Relaxed crystal structures

V3Te (Pm-3n), relaxed in r2SCAN:
{"group": "Pm-3n", "cell": {"a": 4.905}, "sites": [["V", "6c", 0.25, 0, 0.5], ["Te", "2a", 0, 0, 0]]}

TiV3 (P4/nmm), relaxed in PBEsol:
{"group": "P4/nmm", "origin": 2, "cell": {"a": 2.981, "c": 12.464}, "sites": [["Ti", "2c", 0.25, 0.25, 0.0771], ["V", "2c", 0.25, 0.25, 0.3221], ["V", "2c", 0.25, 0.25, 0.5594], ["V", "2c", 0.25, 0.25, 0.7899]]}

V3Re (Fm-3m), relaxed in r2SCAN:
{"group": "Fm-3m", "cell": {"a": 6}, "sites": [["V", "4a", 0, 0, 0], ["V", "8c", 0.25, 0.25, 0.25], ["Re", "4b", 0.5, 0.5, 0.5]]}
